Relaxed surfaces of Pd6PtLi (Fm-3m)

Miller indices refer to the conventional cell with roughly a = 7.8 Å. A slab's termination, or an adsorbate's site, needn't be the most stable one. Unless it was free, the lattice is the bulk crystal's, which may come from another functional.

A (111) slab with O added as an adsorbate (Li2OPd12Pt2), relaxed in RPBE with the first 8 atoms held:
17
Lattice="5.585 0 0 -2.7925 4.8367 0 0 0 21.1201" pbc="T T F"
Pd 1.402 0.81 5.859
Pd 4.183 0.81 5.859
Pt 0 3.224 5.942
Pd 2.792 3.217 5.859
Pd 0 1.612 8.17
Li 2.792 1.612 8.17
Pd -1.396 4.031 8.17
Pd 1.396 4.031 8.17
Pd 1.397 2.411 10.428
Pd 4.188 2.411 10.428
Pd 0 4.829 10.429
Pt 2.792 4.829 10.492
Pd 1.366 0.773 12.748
Pd 4.219 0.773 12.748
Li 0 3.211 12.71
Pd 2.792 3.245 12.746
O 2.792 1.599 13.919

A (111) slab with O added as an adsorbate (Li2OPd12Pt2), relaxed in RPBE with the first 8 atoms held:
17
Lattice="5.585 0 0 -2.7925 4.8367 0 0 0 21.1201" pbc="T T F"
Pd 1.402 0.81 5.859
Pd 4.183 0.81 5.859
Pt 0 3.224 5.942
Pd 2.792 3.217 5.859
Pd 0 1.612 8.17
Li 2.792 1.612 8.17
Pd -1.396 4.031 8.17
Pd 1.396 4.031 8.17
Pd 2.776 0.008 10.437
Pt 5.571 0.008 10.386
Pd 4.174 2.429 10.437
Pd 1.363 2.438 10.524
Pd 1.41 0.821 12.726
Pd 4.205 0.796 12.659
Pd 2.786 3.205 12.726
Li 0 3.224 13.212
O -1.518 4.101 13.942
